Relaxed crystal structures

BaPd2S4 (P21/m), relaxed in HSE06:
{"group": "P2_1/m", "cell": {"a": 6.709, "b": 6.827, "c": 7.287, "beta": 109.29}, "sites": [["Ba", "2e", 0.2901, 0.25, 0.499], ["Pd", "2a", 0, 0, 0], ["Pd", "2e", 0.5159, 0.25, 0.0082], ["S", "2e", 0.0269, 0.25, 0.7915], ["S", "2e", 0.7998, 0.25, 0.5176], ["S", "4f", 0.3663, 0.0067, 0.1429]]}

PdAg2S (Cmcm), relaxed in HSE06:
{"group": "Cmcm", "cell": {"a": 8.019, "b": 5.865, "c": 5.977}, "sites": [["Pd", "4a", 0, 0, 0], ["Ag", "8g", 0.1898, 0.3351, 0.25], ["S", "4c", 0, 0.7021, 0.25]]}

PdAg2S (Cmcm), relaxed in PBEsol:
{"group": "Cmcm", "cell": {"a": 8.006, "b": 5.725, "c": 5.762}, "sites": [["Pd", "4a", 0, 0, 0], ["Ag", "8g", 0.1954, 0.3307, 0.25], ["S", "4c", 0, 0.6878, 0.25]]}
